Relaxed crystal structures

TiSn4O10 (P-1), relaxed in r2SCANh:
{"group": "P-1", "cell": {"a": 4.714, "b": 5.659, "c": 13.326, "alpha": 78.86, "beta": 89.94, "gamma": 89.93}, "sites": [["Ti", "2i", 0.0001, 0.3984, 0.8014], ["Sn", "1a", 0, 0, 0], ["Sn", "1e", 0.5, 0.5, 0], ["Sn", "2i", -0.0001, 0.7964, 0.6015], ["Sn", "2i", 0.4976, 0.3005, 0.6024], ["Sn", "2i", 0.4997, 0.1013, 0.1995], ["O", "2i", 0.1898, 0.3233, 0.9344], ["O", "2i", 0.1918, 0.5249, 0.3325], ["O", "2i", 0.1914, 0.7029, 0.7434], ["O", "2i", 0.1909, 0.9064, 0.1419], ["O", "2i", 0.1913, 0.1183, 0.5398], ["O", "2i", 0.2934, 0.2162, 0.7413], ["O", "2i", 0.2936, 0.4177, 0.1385], ["O", "2i", 0.3063, 0.6175, 0.5386], ["O", "2i", 0.3117, 0.0224, 0.3394], ["O", "2i", 0.3113, 0.8216, 0.9408]]}

Ti4Sn14IrTaO40 (P-1), relaxed in r2SCANh:
{"group": "P-1", "cell": {"a": 7.363, "b": 7.356, "c": 13.292, "alpha": 81.32, "beta": 98.64, "gamma": 100.38}, "sites": [["Ir", "1a", 0, 0, 0], ["Ta", "1d", 0.5, 0, 0], ["Sn", "1c", 0, 0.5, 0], ["Sn", "1e", 0.5, 0.5, 0], ["Ti", "2i", 0.8123, 0.1913, 0.8064], ["Ti", "2i", 0.3002, 0.6972, 0.8], ["Sn", "2i", 0.6025, 0.396, 0.6028], ["Sn", "2i", 0.1021, 0.8989, 0.6017], ["Sn", "2i", 0.0993, 0.3986, 0.602], ["Sn", "2i", 0.5991, 0.8995, 0.6029], ["Sn", "2i", 0.1987, 0.3052, 0.1997], ["Sn", "2i", 0.6995, 0.8024, 0.1984], ["O", "2i", 0.9351, 0.2576, 0.9338], ["O", "2i", 0.4348, 0.7607, 0.936], ["O", "2i", 0.8329, 0.3586, 0.3321], ["O", "2i", 0.3338, 0.8602, 0.3313], ["O", "2i", 0.7438, 0.444, 0.7443], ["O", "2i", 0.2451, 0.9468, 0.7444], ["O", "2i", 0.6416, 0.5508, 0.1411], ["O", "2i", 0.1421, 0.0517, 0.1426], ["O", "2i", 0.0363, 0.1547, 0.5397], ["O", "2i", 0.5365, 0.6544, 0.5401], ["O", "2i", 0.0407, 0.2533, 0.7416], ["O", "2i", 0.5381, 0.7534, 0.7424], ["O", "2i", 0.9359, 0.3576, 0.1386], ["O", "2i", 0.4385, 0.8623, 0.133], ["O", "2i", 0.845, 0.4615, 0.5389], ["O", "2i", 0.344, 0.9615, 0.539], ["O", "2i", 0.1437, 0.1679, 0.3392], ["O", "2i", 0.645, 0.6683, 0.3384], ["O", "2i", 0.7438, 0.5638, 0.9409], ["O", "2i", 0.2505, 0.061, 0.9453]]}

BiRhTi4Sn14O40 (P-1), relaxed in r2SCANh:
{"group": "P-1", "cell": {"a": 7.37, "b": 7.373, "c": 13.327, "alpha": 81.42, "beta": 98.56, "gamma": 100.39}, "sites": [["Rh", "1a", 0, 0, 0], ["Bi", "1d", 0.5, 0, 0], ["Sn", "1c", 0, 0.5, 0], ["Sn", "1e", 0.5, 0.5, 0], ["Ti", "2i", 0.8135, 0.1932, 0.8055], ["Ti", "2i", 0.2971, 0.6941, 0.7975], ["Sn", "2i", 0.6024, 0.3967, 0.6027], ["Sn", "2i", 0.1018, 0.8996, 0.6016], ["Sn", "2i", 0.0984, 0.3983, 0.6008], ["Sn", "2i", 0.5992, 0.8999, 0.6027], ["Sn", "2i", 0.1998, 0.3037, 0.1995], ["Sn", "2i", 0.7013, 0.8009, 0.2009], ["O", "2i", 0.9318, 0.2554, 0.9345], ["O", "2i", 0.4318, 0.7534, 0.9337], ["O", "2i", 0.8343, 0.3592, 0.3334], ["O", "2i", 0.3334, 0.8591, 0.3321], ["O", "2i", 0.7438, 0.4456, 0.7436], ["O", "2i", 0.2436, 0.9461, 0.7435], ["O", "2i", 0.6423, 0.5488, 0.1424], ["O", "2i", 0.1439, 0.0498, 0.1417], ["O", "2i", 0.036, 0.1547, 0.5393], ["O", "2i", 0.5367, 0.6546, 0.5399], ["O", "2i", 0.0395, 0.255, 0.7402], ["O", "2i", 0.5374, 0.7536, 0.7413], ["O", "2i", 0.938, 0.3589, 0.1392], ["O", "2i", 0.4402, 0.8535, 0.1399], ["O", "2i", 0.8448, 0.4616, 0.5389], ["O", "2i", 0.344, 0.9616, 0.5389], ["O", "2i", 0.1438, 0.1667, 0.3389], ["O", "2i", 0.6464, 0.6673, 0.3399], ["O", "2i", 0.7442, 0.5646, 0.9411], ["O", "2i", 0.2414, 0.0701, 0.9402]]}

Ti4Sn14IrSbO40 (P-1), relaxed in r2SCANh:
{"group": "P-1", "cell": {"a": 7.359, "b": 7.354, "c": 13.293, "alpha": 81.36, "beta": 98.64, "gamma": 100.36}, "sites": [["Ir", "1a", 0, 0, 0], ["Sb", "1d", 0.5, 0, 0], ["Sn", "1c", 0, 0.5, 0], ["Sn", "1e", 0.5, 0.5, 0], ["Ti", "2i", 0.8138, 0.1909, 0.8066], ["Ti", "2i", 0.2991, 0.6984, 0.7993], ["Sn", "2i", 0.6027, 0.3961, 0.6028], ["Sn", "2i", 0.1019, 0.8993, 0.6017], ["Sn", "2i", 0.0994, 0.3985, 0.602], ["Sn", "2i", 0.5991, 0.8996, 0.6029], ["Sn", "2i", 0.1995, 0.3056, 0.1997], ["Sn", "2i", 0.698, 0.8012, 0.1982], ["O", "2i", 0.9352, 0.2577, 0.934], ["O", "2i", 0.4351, 0.7624, 0.9366], ["O", "2i", 0.833, 0.3585, 0.3322], ["O", "2i", 0.3337, 0.8601, 0.331], ["O", "2i", 0.743, 0.4432, 0.7446], ["O", "2i", 0.2449, 0.9475, 0.744], ["O", "2i", 0.6413, 0.5473, 0.1414], ["O", "2i", 0.1424, 0.052, 0.1426], ["O", "2i", 0.036, 0.1548, 0.5398], ["O", "2i", 0.5365, 0.6544, 0.54], ["O", "2i", 0.0415, 0.2537, 0.7419], ["O", "2i", 0.5378, 0.7536, 0.742], ["O", "2i", 0.9365, 0.3577, 0.1388], ["O", "2i", 0.439, 0.8614, 0.1328], ["O", "2i", 0.8451, 0.4617, 0.5389], ["O", "2i", 0.3439, 0.9616, 0.5388], ["O", "2i", 0.1438, 0.1683, 0.3392], ["O", "2i", 0.6449, 0.6679, 0.3383], ["O", "2i", 0.7438, 0.5639, 0.941], ["O", "2i", 0.2512, 0.0646, 0.9443]]}

PdPtTi4Sn14O40 (P-1), relaxed in r2SCANh:
{"group": "P-1", "cell": {"a": 7.329, "b": 7.343, "c": 13.285, "alpha": 81.51, "beta": 98.45, "gamma": 100.44}, "sites": [["Pt", "1a", 0, 0, 0], ["Pd", "1d", 0.5, 0, 0], ["Sn", "1c", 0, 0.5, 0], ["Sn", "1e", 0.5, 0.5, 0], ["Ti", "2i", 0.8002, 0.1955, 0.8047], ["Ti", "2i", 0.303, 0.707, 0.8032], ["Sn", "2i", 0.6014, 0.397, 0.6024], ["Sn", "2i", 0.1016, 0.8979, 0.6015], ["Sn", "2i", 0.0991, 0.4, 0.6035], ["Sn", "2i", 0.5986, 0.899, 0.6028], ["Sn", "2i", 0.1986, 0.302, 0.1987], ["Sn", "2i", 0.7011, 0.7992, 0.1964], ["O", "2i", 0.9366, 0.2517, 0.9358], ["O", "2i", 0.4349, 0.7628, 0.9362], ["O", "2i", 0.8318, 0.3567, 0.3319], ["O", "2i", 0.3344, 0.8597, 0.3309], ["O", "2i", 0.7423, 0.4449, 0.7451], ["O", "2i", 0.2432, 0.9491, 0.7442], ["O", "2i", 0.6419, 0.5443, 0.141], ["O", "2i", 0.1382, 0.0484, 0.1393], ["O", "2i", 0.0369, 0.1552, 0.5402], ["O", "2i", 0.5364, 0.6546, 0.5401], ["O", "2i", 0.0376, 0.255, 0.7428], ["O", "2i", 0.5404, 0.7575, 0.7427], ["O", "2i", 0.938, 0.3575, 0.1381], ["O", "2i", 0.4407, 0.8579, 0.1347], ["O", "2i", 0.8442, 0.4621, 0.5389], ["O", "2i", 0.3443, 0.9624, 0.5386], ["O", "2i", 0.144, 0.1666, 0.3383], ["O", "2i", 0.6447, 0.6679, 0.3374], ["O", "2i", 0.7446, 0.5627, 0.9406], ["O", "2i", 0.2467, 0.0665, 0.9451]]}

Ti4Sn14IrAsO40 (P-1), relaxed in r2SCANh:
{"group": "P-1", "cell": {"a": 7.335, "b": 7.33, "c": 13.241, "alpha": 81.27, "beta": 98.75, "gamma": 100.35}, "sites": [["Ir", "1a", 0, 0, 0], ["As", "1d", 0.5, 0, 0], ["Sn", "1c", 0, 0.5, 0], ["Sn", "1e", 0.5, 0.5, 0], ["Ti", "2i", 0.8165, 0.1882, 0.8082], ["Ti", "2i", 0.3026, 0.705, 0.8026], ["Sn", "2i", 0.6028, 0.3949, 0.6035], ["Sn", "2i", 0.1021, 0.8982, 0.6017], ["Sn", "2i", 0.1016, 0.3994, 0.6036], ["Sn", "2i", 0.5989, 0.8989, 0.6033], ["Sn", "2i", 0.199, 0.3075, 0.1998], ["Sn", "2i", 0.6941, 0.803, 0.1934], ["O", "2i", 0.9399, 0.2589, 0.934], ["O", "2i", 0.438, 0.7732, 0.939], ["O", "2i", 0.8313, 0.3574, 0.331], ["O", "2i", 0.3344, 0.8622, 0.329], ["O", "2i", 0.7417, 0.4396, 0.7465], ["O", "2i", 0.2462, 0.9492, 0.745], ["O", "2i", 0.6405, 0.546, 0.1402], ["O", "2i", 0.1383, 0.0542, 0.143], ["O", "2i", 0.0365, 0.1551, 0.5407], ["O", "2i", 0.5361, 0.654, 0.5401], ["O", "2i", 0.0439, 0.2521, 0.7444], ["O", "2i", 0.5387, 0.7535, 0.7429], ["O", "2i", 0.9352, 0.357, 0.1384], ["O", "2i", 0.4384, 0.8717, 0.1223], ["O", "2i", 0.8455, 0.4615, 0.5394], ["O", "2i", 0.3438, 0.9616, 0.5386], ["O", "2i", 0.1439, 0.1702, 0.3395], ["O", "2i", 0.6429, 0.6695, 0.3354], ["O", "2i", 0.7433, 0.5627, 0.9409], ["O", "2i", 0.2623, 0.0581, 0.9505]]}

Ti4Sn14IrNbO40 (P-1), relaxed in r2SCANh:
{"group": "P-1", "cell": {"a": 7.363, "b": 7.356, "c": 13.292, "alpha": 81.3, "beta": 98.64, "gamma": 100.39}, "sites": [["Ir", "1a", 0, 0, 0], ["Nb", "1d", 0.5, 0, 0], ["Sn", "1c", 0, 0.5, 0], ["Sn", "1e", 0.5, 0.5, 0], ["Ti", "2i", 0.8125, 0.1913, 0.8063], ["Ti", "2i", 0.3005, 0.6973, 0.8003], ["Sn", "2i", 0.6024, 0.3959, 0.6028], ["Sn", "2i", 0.102, 0.8987, 0.6017], ["Sn", "2i", 0.0994, 0.3987, 0.602], ["Sn", "2i", 0.5991, 0.8994, 0.6029], ["Sn", "2i", 0.1987, 0.3052, 0.1997], ["Sn", "2i", 0.6997, 0.8027, 0.1984], ["O", "2i", 0.9352, 0.2575, 0.9337], ["O", "2i", 0.4344, 0.7597, 0.9355], ["O", "2i", 0.833, 0.3587, 0.3322], ["O", "2i", 0.334, 0.8604, 0.3312], ["O", "2i", 0.7438, 0.4438, 0.7444], ["O", "2i", 0.2451, 0.9466, 0.7445], ["O", "2i", 0.6419, 0.5517, 0.141], ["O", "2i", 0.1421, 0.0517, 0.1425], ["O", "2i", 0.0365, 0.1547, 0.5398], ["O", "2i", 0.5366, 0.6543, 0.5401], ["O", "2i", 0.0405, 0.253, 0.7415], ["O", "2i", 0.5381, 0.7531, 0.7424], ["O", "2i", 0.936, 0.3577, 0.1386], ["O", "2i", 0.4387, 0.8625, 0.1327], ["O", "2i", 0.8449, 0.4613, 0.5389], ["O", "2i", 0.344, 0.9615, 0.5389], ["O", "2i", 0.1437, 0.1678, 0.3392], ["O", "2i", 0.6451, 0.6684, 0.3383], ["O", "2i", 0.7438, 0.5637, 0.9409], ["O", "2i", 0.2501, 0.0603, 0.9456]]}

Ti4Sn15IrO39F (P1), relaxed in r2SCANh:
{"group": "P1", "cell": {"a": 7.386, "b": 7.359, "c": 13.31, "alpha": 81.42, "beta": 98.79, "gamma": 100.28}, "sites": [["Ir", "1a", -0.0025, 0.0001, -0.0005], ["Sn", "1a", 0.4988, -0.0003, 0.0002], ["Sn", "1a", 0.0093, 0.4992, 0.0018], ["Sn", "1a", 0.4868, 0.4955, 0.0038], ["Ti", "1a", 0.8065, 0.1865, 0.8089], ["Ti", "1a", 0.1917, 0.8095, 0.1931], ["Ti", "1a", 0.3125, 0.7015, 0.7988], ["Ti", "1a", 0.6983, 0.3, 0.1991], ["Sn", "1a", 0.6019, 0.3964, 0.6029], ["Sn", "1a", 0.3972, 0.6033, 0.3972], ["Sn", "1a", 0.1068, 0.8988, 0.5994], ["Sn", "1a", 0.898, 0.1018, 0.3984], ["Sn", "1a", 0.0976, 0.3971, 0.6031], ["Sn", "1a", 0.9016, 0.6015, 0.3972], ["Sn", "1a", 0.6007, 0.9024, 0.6007], ["Sn", "1a", 0.4028, 0.1012, 0.3962], ["Sn", "1a", 0.1938, 0.3009, 0.203], ["Sn", "1a", 0.8143, 0.7012, 0.792], ["Sn", "1a", 0.6991, 0.8019, 0.1977], ["Sn", "1a", 0.3004, 0.1969, 0.8021], ["O", "1a", 0.9293, 0.261, 0.9351], ["O", "1a", 0.0601, 0.7416, 0.0643], ["O", "1a", 0.4341, 0.7515, 0.9349], ["O", "1a", 0.5699, 0.2482, 0.063], ["O", "1a", 0.8335, 0.3587, 0.332], ["O", "1a", 0.1677, 0.6407, 0.6686], ["O", "1a", 0.3323, 0.8595, 0.3318], ["O", "1a", 0.6681, 0.1412, 0.668], ["O", "1a", 0.7435, 0.4469, 0.7452], ["O", "1a", 0.2531, 0.553, 0.2571], ["O", "1a", 0.2456, 0.9433, 0.7434], ["O", "1a", 0.7557, 0.0551, 0.2558], ["O", "1a", 0.6421, 0.5501, 0.1388], ["O", "1a", 0.3637, 0.4511, 0.8596], ["O", "1a", 0.1395, 0.0505, 0.1425], ["O", "1a", 0.8544, 0.9421, 0.8575], ["O", "1a", 0.0376, 0.1544, 0.5396], ["O", "1a", 0.9649, 0.8458, 0.4594], ["O", "1a", 0.5368, 0.6552, 0.5404], ["O", "1a", 0.4638, 0.3453, 0.4601], ["O", "1a", 0.0393, 0.2522, 0.7426], ["O", "1a", 0.9594, 0.7459, 0.2583], ["O", "1a", 0.5451, 0.754, 0.7416], ["O", "1a", 0.4601, 0.2465, 0.2572], ["O", "1a", 0.9356, 0.3598, 0.1378], ["O", "1a", 0.0601, 0.6395, 0.8636], ["O", "1a", 0.4359, 0.8557, 0.1378], ["O", "1a", 0.5618, 0.1398, 0.8611], ["O", "1a", 0.8445, 0.4625, 0.5391], ["O", "1a", 0.1556, 0.5386, 0.4624], ["O", "1a", 0.3469, 0.9629, 0.538], ["O", "1a", 0.6566, 0.0391, 0.4601], ["O", "1a", 0.144, 0.1654, 0.3412], ["O", "1a", 0.8592, 0.8374, 0.6555], ["O", "1a", 0.6447, 0.6678, 0.3384], ["O", "1a", 0.3546, 0.3314, 0.6618], ["F", "1a", 0.7403, 0.5662, 0.9398], ["O", "1a", 0.2531, 0.4296, 0.0636], ["O", "1a", 0.2457, 0.0675, 0.9416], ["O", "1a", 0.7517, 0.9318, 0.0577]]}

BiRhTi4Sn14O40 (P1), relaxed in r2SCANh:
{"group": "P1", "cell": {"a": 7.366, "b": 7.378, "c": 13.329, "alpha": 81.38, "beta": 98.55, "gamma": 100.35}, "sites": [["Rh", "1a", 0.6023, 0.3972, 0.6031], ["Bi", "1a", 0.399, 0.6011, 0.4008], ["Sn", "1a", -0.0019, 0.002, -0.0053], ["Sn", "1a", 0.5004, 0.0002, -0.0012], ["Sn", "1a", -0.0004, 0.4962, -0.0017], ["Sn", "1a", 0.5003, 0.5, -0.0004], ["Ti", "1a", 0.7938, 0.2069, 0.7945], ["Ti", "1a", 0.1943, 0.803, 0.1925], ["Ti", "1a", 0.3004, 0.6992, 0.8008], ["Ti", "1a", 0.701, 0.3014, 0.1979], ["Sn", "1a", 0.1011, 0.8976, 0.6019], ["Sn", "1a", 0.8982, 0.1015, 0.3988], ["Sn", "1a", 0.095, 0.3959, 0.6055], ["Sn", "1a", 0.898, 0.5985, 0.3998], ["Sn", "1a", 0.5992, 0.9004, 0.6038], ["Sn", "1a", 0.4025, 0.101, 0.3989], ["Sn", "1a", 0.1998, 0.2977, 0.199], ["Sn", "1a", 0.8003, 0.7009, 0.8004], ["Sn", "1a", 0.7034, 0.8029, 0.197], ["Sn", "1a", 0.304, 0.2013, 0.7988], ["O", "1a", 0.9325, 0.2563, 0.9341], ["O", "1a", 0.0659, 0.743, 0.0643], ["O", "1a", 0.4332, 0.7562, 0.9351], ["O", "1a", 0.5667, 0.2428, 0.0666], ["O", "1a", 0.8328, 0.3576, 0.3329], ["O", "1a", 0.1658, 0.6419, 0.6679], ["O", "1a", 0.3321, 0.8601, 0.3317], ["O", "1a", 0.6664, 0.1419, 0.6677], ["O", "1a", 0.7446, 0.4476, 0.7443], ["O", "1a", 0.2557, 0.5518, 0.256], ["O", "1a", 0.2447, 0.9467, 0.7432], ["O", "1a", 0.7581, 0.0531, 0.2562], ["O", "1a", 0.6431, 0.5488, 0.1421], ["O", "1a", 0.3577, 0.4519, 0.8585], ["O", "1a", 0.1405, 0.0472, 0.1405], ["O", "1a", 0.8556, 0.9506, 0.8568], ["O", "1a", 0.036, 0.1533, 0.5396], ["O", "1a", 0.9648, 0.8452, 0.4593], ["O", "1a", 0.5425, 0.6494, 0.544], ["O", "1a", 0.4708, 0.3425, 0.4651], ["O", "1a", 0.0392, 0.253, 0.7427], ["O", "1a", 0.9626, 0.7425, 0.2592], ["O", "1a", 0.538, 0.756, 0.7414], ["O", "1a", 0.4617, 0.2456, 0.2602], ["O", "1a", 0.9395, 0.3566, 0.1391], ["O", "1a", 0.0619, 0.6446, 0.8615], ["O", "1a", 0.4385, 0.8557, 0.1385], ["O", "1a", 0.5621, 0.1453, 0.8618], ["O", "1a", 0.8439, 0.4615, 0.5399], ["O", "1a", 0.151, 0.5348, 0.4631], ["O", "1a", 0.3436, 0.9553, 0.5375], ["O", "1a", 0.654, 0.0312, 0.4604], ["O", "1a", 0.1468, 0.1698, 0.3403], ["O", "1a", 0.8551, 0.8346, 0.6605], ["O", "1a", 0.6474, 0.6703, 0.337], ["O", "1a", 0.3543, 0.3335, 0.6595], ["O", "1a", 0.7452, 0.5659, 0.9412], ["O", "1a", 0.2561, 0.4338, 0.0601], ["O", "1a", 0.2462, 0.0674, 0.9401], ["O", "1a", 0.7565, 0.9347, 0.058]]}
